Relaxed structures from a DFT study of a free-standing (111) film of 5 cation layers cut from cubic P-43m ZrO2; with 2 H2O taken up on each face per 45 Å² cell

They can include metastable forms, forms that only their symmetry keeps from distorting, and reference structures, such as a clean host or a free molecule. Many lattices were held, and may come from another functional. Learned potentials proposed many of the starting structures, and made any amorphous part.

A film (8 H, 44 O and 20 Zr atoms), relaxed in r2SCAN+rVV10:
72
Lattice="7.2178 0 0 3.6089 6.2508 0 0 0 31.3" pbc="T T F"
H 2.946 1.682 6.994
H 8.389 4.824 7
O 3.708 2.126 7.373
O 9.139 5.261 7.408
H 5.792 1.22 7.649
H 3.964 4.385 7.649
O 5.938 1.347 8.597
O 4.148 4.446 8.597
O 1.839 1.046 9.02
O 7.256 4.175 9.04
Zr 3.791 2.173 9.376
Zr 9.197 5.294 9.416
Zr 7.513 2.237 9.732
Zr 5.707 5.365 9.731
O 4.021 0.232 10.127
O 2.224 3.344 10.126
O 5.369 3.085 10.507
O 10.79 6.215 10.498
O 7.562 2.261 11.731
O 5.751 5.397 11.731
O 3.547 2.032 12.108
O 8.956 5.157 12.073
Zr 0.074 0.028 12.562
Zr 5.475 3.147 12.572
Zr 3.758 0.072 12.697
Zr 1.954 3.198 12.703
O 5.705 1.187 13.225
O 3.891 4.324 13.213
O 1.671 0.955 13.547
O 7.094 4.08 13.528
O 3.835 0.121 14.732
O 2.034 3.246 14.741
O 5.25 3.02 15.045
O 10.684 6.149 15.058
Zr 1.785 1.012 15.61
Zr 7.22 4.152 15.581
Zr 5.46 1.041 15.664
Zr 3.648 4.186 15.677
O 7.39 2.184 16.221
O 5.614 5.288 16.241
O 3.429 1.962 16.511
O 8.808 5.09 16.517
O 5.596 1.043 17.737
O 3.701 4.327 17.722
O 1.529 0.881 18.01
O 7.059 4.033 18.044
Zr 3.548 2.002 18.535
Zr 8.939 5.143 18.606
Zr 7.164 2.068 18.654
Zr 5.406 5.143 18.676
O 3.669 0.057 19.145
O 1.952 3.123 19.234
O 5.141 2.996 19.344
O 10.602 6.096 19.603
O 7.174 2.361 20.732
O 5.643 5.035 20.787
O 3.472 1.923 20.913
O 8.492 4.903 20.952
Zr 1.813 2.983 21.497
Zr 5.218 2.981 21.494
Zr 10.734 6.171 21.596
Zr 3.517 0.006 21.664
O 5.464 0.952 22.125
O 3.525 4.185 22.111
O 1.541 0.932 22.233
O 5.966 3.383 23.358
H 7.425 3.167 23.605
O 8.441 3.375 23.572
O 7.221 5.757 23.637
H 5.967 4.283 23.721
H 8.396 4.333 23.782
H 3.632 0.197 24.306

A film (8 H, 44 O and 20 Zr atoms), relaxed in r2SCAN+rVV10:
72
Lattice="7.2178 0 0 3.6089 6.2508 0 0 0 31.2" pbc="T T F"
H 2.949 1.722 6.999
H 8.353 4.843 6.991
O 3.702 2.167 7.394
O 9.109 5.288 7.381
H 5.761 1.276 7.646
H 3.969 4.382 7.647
O 5.932 1.361 8.593
O 4.124 4.491 8.595
O 1.827 1.079 9.029
O 7.239 4.202 9.024
Zr 3.772 2.201 9.401
Zr 9.185 5.326 9.385
Zr 7.497 2.27 9.727
Zr 5.694 5.395 9.729
O 4.012 0.253 10.121
O 2.204 3.382 10.124
O 5.361 3.117 10.501
O 10.772 6.239 10.495
O 7.548 2.29 11.726
O 5.741 5.423 11.727
O 3.528 2.059 12.079
O 8.946 5.185 12.086
Zr 0.053 0.053 12.555
Zr 5.467 3.177 12.565
Zr 3.748 0.101 12.698
Zr 1.941 3.226 12.69
O 5.685 1.22 13.202
O 3.882 4.346 13.215
O 1.662 0.979 13.534
O 7.077 4.106 13.53
O 3.83 0.144 14.734
O 2.021 3.27 14.728
O 10.655 6.174 15.047
O 5.237 3.042 15.051
Zr 1.771 1.048 15.585
Zr 7.202 4.175 15.585
Zr 5.445 1.073 15.683
Zr 3.631 4.207 15.663
O 7.39 2.209 16.223
O 5.583 5.324 16.212
O 3.397 1.98 16.519
O 8.804 5.093 16.534
O 5.566 1.088 17.722
O 3.717 4.293 17.726
O 1.545 0.897 18.029
O 6.978 4.073 18.033
Zr 3.475 2.039 18.558
Zr 5.349 5.182 18.618
Zr 8.912 5.167 18.612
Zr 7.159 2.098 18.687
O 1.881 3.174 19.142
O 3.7 0.105 19.286
O 5.117 2.927 19.427
O 10.547 6.135 19.562
O 7.205 2.34 20.74
O 5.568 5.067 20.658
O 3.345 1.982 21.039
O 8.613 4.962 21.068
Zr 5.217 3.036 21.466
Zr 7.011 6.216 21.603
Zr 10.625 6.158 21.58
Zr 8.922 3.008 21.829
O 1.451 0.791 22.249
O 3.626 4.223 22.244
O 5.446 1.065 22.258
O 6.75 4.061 22.73
H 6.762 4.066 23.692
O 3.473 0.502 23.861
H 4.364 0.886 23.894
O 1.959 2.812 23.855
H 2.832 1.258 23.981
H 2.513 3.515 24.209

A film (8 H, 44 O and 20 Zr atoms), relaxed in r2SCAN+rVV10:
72
Lattice="7.2178 0 0 3.6089 6.2508 0 0 0 31.5" pbc="T T F"
H 2.983 1.707 7.003
H 8.361 4.811 6.986
O 3.737 2.135 7.415
O 9.129 5.245 7.365
H 5.77 1.269 7.65
H 4.002 4.332 7.651
O 5.96 1.319 8.597
O 4.14 4.473 8.598
O 1.853 1.048 9.044
O 7.26 4.167 9.017
Zr 3.793 2.165 9.424
Zr 9.212 5.294 9.367
Zr 7.52 2.236 9.732
Zr 5.719 5.359 9.733
O 4.039 0.212 10.123
O 2.225 3.357 10.13
O 5.386 3.09 10.503
O 10.787 6.209 10.502
O 7.568 2.265 11.731
O 5.761 5.395 11.732
O 3.551 2.023 12.065
O 8.968 5.157 12.111
Zr 0.075 0.016 12.563
Zr 5.493 3.145 12.569
Zr 3.768 0.07 12.703
Zr 1.968 3.193 12.693
O 5.71 1.193 13.219
O 3.904 4.306 13.206
O 1.682 0.957 13.538
O 7.093 4.08 13.537
O 3.838 0.138 14.737
O 2.044 3.242 14.735
O 10.687 6.13 15.043
O 5.251 3.016 15.065
Zr 1.803 1.012 15.591
Zr 7.226 4.126 15.589
Zr 5.475 1.038 15.677
Zr 3.648 4.174 15.682
O 7.404 2.156 16.189
O 5.629 5.293 16.248
O 8.811 5.086 16.52
O 3.4 1.973 16.554
O 5.579 1.071 17.724
O 3.703 4.354 17.726
O 7.052 3.981 18.019
O 1.533 0.878 18.069
Zr 3.529 1.938 18.592
Zr 5.422 5.119 18.604
Zr 8.951 5.12 18.593
Zr 7.161 2.036 18.718
O 7.289 6.236 19.152
O 2.003 3.154 19.308
O 5.12 2.953 19.394
O 10.46 6.188 19.626
O 7.2 2.449 20.736
O 5.44 5.091 20.67
O 3.544 1.787 21.107
O 8.607 5.026 21.236
Zr 5.263 3.022 21.485
Zr 10.681 6.026 21.61
Zr 1.838 2.923 21.689
Zr 6.899 6.051 21.829
O 3.592 4.101 22.184
O 1.449 0.838 22.252
O 5.843 1.228 22.576
O 6.296 4.227 22.873
H 5.188 0.9 23.272
H 7.041 3.82 23.395
O 8.517 3.192 23.631
O 3.866 0.289 23.729
H 8.479 2.367 24.125
H 7.286 6.024 24.514

A film (8 H, 44 O and 20 Zr atoms), relaxed in r2SCAN+rVV10:
72
Lattice="7.2178 0 0 3.6089 6.2508 0 0 0 31.6" pbc="T T F"
H 4.157 2.443 7.024
H 8.775 4.845 7.361
O 3.518 2.042 7.62
O 9.367 5.33 7.94
H 5.935 0.959 8.099
H 3.779 4.658 8.152
O 5.904 1.475 8.923
O 4.368 4.32 8.859
O 1.808 1.076 9.379
O 7.284 4.233 9.473
Zr 3.798 2.225 9.577
Zr 9.116 5.327 9.987
Zr 7.503 2.275 10.081
Zr 5.678 5.416 10.081
O 3.979 0.324 10.522
O 2.265 3.355 10.486
O 3.593 6.204 10.843
O 5.356 3.055 10.868
O 7.572 2.267 12.083
O 5.749 5.392 12.096
O 8.918 5.166 12.347
O 3.551 2.069 12.58
Zr 0.085 0.054 12.932
Zr 5.456 3.159 12.909
Zr 3.738 0.099 13.067
Zr 1.94 3.219 13.065
O 5.709 1.183 13.561
O 3.866 4.363 13.581
O 1.668 0.955 13.91
O 7.098 4.084 13.893
O 3.841 0.123 15.103
O 2.027 3.254 15.103
O 5.24 3.029 15.407
O 10.667 6.166 15.431
Zr 7.21 4.163 15.946
Zr 1.777 1.035 15.971
Zr 3.638 4.194 16.032
Zr 5.45 1.063 16.051
O 7.395 2.2 16.597
O 5.592 5.307 16.582
O 3.409 1.966 16.888
O 8.811 5.077 16.904
O 5.573 1.074 18.092
O 3.726 4.277 18.095
O 1.554 0.882 18.387
O 6.988 4.061 18.411
Zr 3.488 2.024 18.926
Zr 5.358 5.166 18.988
Zr 8.92 5.152 18.982
Zr 7.168 2.085 19.054
O 1.892 3.156 19.508
O 3.707 0.092 19.658
O 5.127 2.913 19.796
O 10.559 6.121 19.929
O 5.577 5.052 21.027
O 7.215 2.328 21.107
O 3.356 1.968 21.408
O 8.624 4.947 21.433
Zr 5.229 3.02 21.835
Zr 10.637 6.141 21.948
Zr 7.021 6.2 21.969
Zr 8.933 2.993 22.197
O 1.461 0.777 22.616
O 5.459 1.049 22.626
O 3.637 4.208 22.615
O 6.762 4.048 23.098
H 6.774 4.055 24.06
O 3.484 0.487 24.227
O 1.968 2.798 24.223
H 4.376 0.871 24.259
H 2.844 1.242 24.347
H 2.522 3.501 24.576

A film (8 H, 44 O and 20 Zr atoms), relaxed in r2SCAN+rVV10:
72
Lattice="7.2178 0 0 3.6089 6.2508 0 0 0 31.4" pbc="T T F"
H 2.984 1.689 7.01
H 8.381 4.806 7.003
O 3.726 2.148 7.41
O 9.127 5.269 7.39
H 5.781 1.259 7.658
H 3.993 4.353 7.658
O 5.956 1.335 8.606
O 4.145 4.471 8.605
O 1.854 1.051 9.044
O 7.262 4.176 9.034
Zr 3.795 2.176 9.417
Zr 9.211 5.302 9.393
Zr 7.523 2.241 9.741
Zr 5.719 5.365 9.739
O 4.037 0.227 10.139
O 2.227 3.359 10.132
O 5.383 3.096 10.513
O 10.791 6.219 10.51
O 7.571 2.269 11.74
O 5.763 5.399 11.738
O 3.549 2.04 12.085
O 8.968 5.164 12.106
Zr 0.074 0.034 12.573
Zr 5.488 3.159 12.578
Zr 3.768 0.082 12.7
Zr 1.965 3.205 12.71
O 5.702 1.202 13.217
O 3.906 4.327 13.227
O 1.687 0.956 13.547
O 7.099 4.083 13.544
O 3.847 0.126 14.743
O 2.055 3.235 14.744
O 5.257 3.019 15.069
O 10.673 6.168 15.053
Zr 1.799 1.034 15.602
Zr 7.208 4.176 15.597
Zr 5.456 1.05 15.684
Zr 3.653 4.2 15.686
O 5.589 5.311 16.2
O 7.416 2.208 16.256
O 8.83 5.068 16.528
O 3.428 1.944 16.557
O 5.634 1.013 17.729
O 3.733 4.277 17.733
O 6.998 4.096 18.023
O 1.551 0.873 18.06
Zr 3.465 2.066 18.598
Zr 7.163 2.111 18.596
Zr 8.929 5.173 18.606
Zr 5.368 5.167 18.714
O 1.845 3.171 19.166
O 3.749 0.137 19.31
O 5.143 2.945 19.388
O 10.614 5.966 19.615
O 7.144 2.143 20.668
O 5.732 5.004 20.735
O 3.347 2.152 21.085
O 8.689 4.935 21.206
Zr 5.264 3.03 21.473
Zr 10.585 6.232 21.6
Zr 3.448 0.118 21.708
Zr 8.713 2.955 21.79
O 1.473 0.831 22.247
O 5.369 1.045 22.204
O 3.995 4.427 22.554
O 6.823 3.363 22.839
H 3.426 3.984 23.258
H 6.865 4.154 23.427
O 2.195 3.188 23.7
O 7.123 5.841 23.658
H 7.947 5.904 24.147
H 2.039 2.548 24.397

A film (8 H, 44 O and 20 Zr atoms), relaxed in r2SCAN+rVV10:
72
Lattice="7.2178 0 0 3.6089 6.2508 0 0 0 31.6" pbc="T T F"
H 4.195 2.409 7.001
H 8.57 5.224 7.338
O 3.527 2.057 7.596
O 9.292 5.483 7.914
H 5.919 0.975 8.13
H 3.8 4.692 8.071
O 5.924 1.658 8.833
O 4.222 4.411 8.9
O 1.834 1.06 9.352
O 7.308 4.221 9.45
Zr 3.825 2.208 9.554
Zr 9.171 5.261 9.961
Zr 7.528 2.239 10.055
Zr 5.722 5.393 10.057
O 4.038 0.315 10.455
O 2.269 3.315 10.501
O 7.167 0.043 10.818
O 5.321 3.148 10.841
O 7.542 2.314 12.07
O 5.75 5.458 12.058
O 8.93 5.173 12.321
O 3.567 2.069 12.549
Zr 0.088 0.077 12.906
Zr 5.462 3.176 12.879
Zr 3.758 0.103 13.048
Zr 1.956 3.218 13.032
O 3.878 4.381 13.528
O 5.712 1.199 13.556
O 1.661 1 13.883
O 7.081 4.137 13.867
O 3.829 0.166 15.082
O 2.029 3.301 15.069
O 5.235 3.057 15.386
O 10.676 6.172 15.401
Zr 1.784 1.047 15.941
Zr 7.211 4.175 15.915
Zr 5.462 1.087 16.012
Zr 3.638 4.213 16.026
O 7.394 2.208 16.518
O 5.61 5.329 16.589
O 3.385 2.01 16.877
O 8.801 5.12 16.874
O 5.572 1.147 18.057
O 3.704 4.339 18.08
O 1.508 0.92 18.387
O 7.012 4.009 18.38
Zr 3.507 2.009 18.913
Zr 8.922 5.148 18.938
Zr 5.403 5.176 18.971
Zr 7.145 2.067 19.052
O 3.679 0.05 19.414
O 1.941 3.178 19.634
O 5.106 2.992 19.791
O 10.451 6.182 19.959
O 5.498 5.228 21.018
O 7.199 2.313 21.128
O 3.39 1.811 21.379
O 8.462 4.961 21.489
Zr 5.19 2.987 21.84
Zr 1.787 2.978 22.002
Zr 10.69 6.198 21.962
Zr 6.948 6.103 22.196
O 3.543 4.178 22.419
O 5.518 1.099 22.709
O 1.476 0.856 22.81
O 6.223 4.204 23.191
H 6.917 3.779 23.743
O 8.531 3.392 24.008
H 4.903 0.334 24.161
O 7.746 5.994 24.34
H 8.112 5.085 24.479
H 8.618 2.637 24.599

A film (8 H, 44 O and 20 Zr atoms), relaxed in r2SCAN+rVV10:
72
Lattice="7.2178 0 0 3.6089 6.2508 0 0 0 31.6" pbc="T T F"
H 9.612 5.506 7.004
H 3.156 2.078 7.341
O 8.943 5.155 7.597
O 3.882 2.333 7.915
H 5.606 1.538 8.071
H 4.116 4.069 8.131
O 4.123 4.758 8.829
O 6.025 1.258 8.901
O 1.9 1.067 9.448
O 7.254 4.155 9.352
Zr 9.243 5.302 9.555
Zr 3.765 2.104 9.963
Zr 7.531 2.235 10.056
Zr 5.728 5.334 10.051
O 4.078 0.158 10.503
O 2.239 3.41 10.457
O 5.367 3.141 10.816
O 10.739 6.247 10.838
O 7.557 2.304 12.056
O 5.739 5.413 12.065
O 3.526 2.015 12.317
O 8.989 5.168 12.542
Zr 0.059 0.019 12.878
Zr 5.512 3.173 12.907
Zr 3.766 0.059 13.02
Zr 1.961 3.2 13.04
O 5.69 1.225 13.535
O 3.914 4.294 13.542
O 1.678 0.987 13.86
O 7.083 4.102 13.874
O 3.838 0.137 15.062
O 2.029 3.275 15.072
O 5.276 3.027 15.383
O 10.661 6.151 15.373
Zr 1.813 1.021 15.909
Zr 7.213 4.158 15.938
Zr 5.451 1.061 15.994
Zr 3.667 4.179 16.005
O 5.596 5.306 16.53
O 7.425 2.178 16.563
O 3.401 1.975 16.847
O 8.813 5.12 16.877
O 3.762 4.211 18.047
O 5.51 1.231 18.051
O 1.631 0.894 18.345
O 6.957 4.011 18.377
Zr 3.543 2.018 18.919
Zr 7.212 2.008 18.907
Zr 8.945 5.096 18.922
Zr 5.36 5.186 19.042
O 3.792 0.049 19.588
O 1.886 3.141 19.555
O 10.55 6.075 19.729
O 5.035 3.096 19.949
O 7.234 2.002 20.952
O 5.431 5.592 21.051
O 8.891 4.962 21.381
O 3.182 1.876 21.537
Zr 10.678 6.12 21.828
Zr 5.256 2.982 21.957
Zr 8.708 2.951 21.968
Zr 7.248 6.089 22.03
O 5.4 1.009 22.499
O 6.898 3.97 22.629
O 3.92 4.32 22.761
O 0.901 1.149 23.133
H 1.625 0.729 23.668
H 3.008 3.765 23.845
O 3.103 0.154 23.988
O 2.135 3.32 24.124
H 6.701 5.606 24.525
H 2.339 2.502 24.596
